Relaxed structures: BaCu3Si

Superlattices of BaCu3Si and SrCu3Si were built with (100) interfaces. Each has n planes of Ba and then n of Sr, and n was varied. Indices refer to the conventional cell of the ordered crystal (P4/nmm). Each stands free: its atoms and lattice relaxed, so the two kinds of layer share one in-plane lattice. The two pure crystals are given unstrained, in the same structure.

BaSrCu6Si2 (P-4m2), 1 + 1 superlattice, relaxed in PBEsol:
{"group": "P-4m2", "cell": {"a": 6.078, "c": 4.823}, "sites": [["Ba", "1b", 0.5, 0.5, 0], ["Cu", "2g", 0, 0.5, 0.7836], ["Cu", "4i", 0.2192, 0.2192, 0.5], ["Si", "2g", 0, 0.5, 0.286], ["Sr", "1a", 0, 0, 0]]}

BaSrCu6Si2 (P-4m2), 1 + 1 superlattice, relaxed in HSE06:
{"group": "P-4m2", "cell": {"a": 6.224, "c": 4.88}, "sites": [["Ba", "1b", 0.5, 0.5, 0], ["Cu", "2g", 0, 0.5, 0.7921], ["Cu", "4i", 0.2231, 0.2231, 0.5], ["Si", "2g", 0, 0.5, 0.298], ["Sr", "1a", 0, 0, 0]]}

BaSrCu6Si2 (P21/m), 2 + 2 superlattice, unstable to distortion according to a learned potential, relaxed in PBEsol:
{"group": "P2_1/m", "cell": {"a": 4.826, "b": 6.085, "c": 12.081, "beta": 90.23}, "sites": [["Ba", "2e", 0.0034, 0.25, 0.8703], ["Cu", "2b", 0.5, 0, 0], ["Cu", "2d", 0.5, 0, 0.5], ["Cu", "2e", 0.2156, 0.75, 0.3764], ["Cu", "2e", 0.2181, 0.75, 0.8707], ["Cu", "4f", 0.4987, 0.0296, 0.2688], ["Si", "2e", 0.2828, 0.25, 0.6236], ["Si", "2e", 0.286, 0.25, 0.1278], ["Sr", "2e", 0.0029, 0.75, 0.6181]]}

BaSrCu6Si2 (P21/m), 2 + 2 superlattice, unstable to distortion according to a learned potential, relaxed in HSE06:
{"group": "P2_1/m", "cell": {"a": 4.874, "b": 6.25, "c": 12.381, "beta": 90.31}, "sites": [["Ba", "2e", 0.0005, 0.25, 0.8692], ["Cu", "2b", 0.5, 0, 0], ["Cu", "2d", 0.5, 0, 0.5], ["Cu", "2e", 0.2078, 0.75, 0.3771], ["Cu", "2e", 0.2084, 0.75, 0.8706], ["Cu", "4f", 0.4995, 0.0267, 0.267], ["Si", "2e", 0.2953, 0.25, 0.6235], ["Si", "2e", 0.2988, 0.25, 0.1271], ["Sr", "2e", 0.0016, 0.75, 0.6179]]}

SrCu3Si (P4/nmm), unstable to distortion according to a learned potential, relaxed in PBEsol:
{"group": "P4/nmm", "origin": 2, "cell": {"a": 5.985, "c": 4.783}, "sites": [["Cu", "2c", 0.25, 0.25, 0.7822], ["Cu", "4e", 0, 0, 0.5], ["Si", "2c", 0.25, 0.25, 0.2744], ["Sr", "2a", 0.25, 0.75, 0]]}

SrCu3Si (P4/nmm), unstable to distortion according to a learned potential, relaxed in HSE06:
{"group": "P4/nmm", "origin": 2, "cell": {"a": 6.127, "c": 4.839}, "sites": [["Cu", "2c", 0.25, 0.25, 0.7894], ["Cu", "4e", 0, 0, 0.5], ["Si", "2c", 0.25, 0.25, 0.2863], ["Sr", "2a", 0.25, 0.75, 0]]}
